Relaxed crystal structures

Nb3WC4 (Pm-3m), relaxed in r2SCAN:
{"group": "Pm-3m", "cell": {"a": 4.448}, "sites": [["W", "1a", 0, 0, 0], ["Nb", "3c", 0, 0.5, 0.5], ["C", "1b", 0.5, 0.5, 0.5], ["C", "3d", 0.5, 0, 0]]}
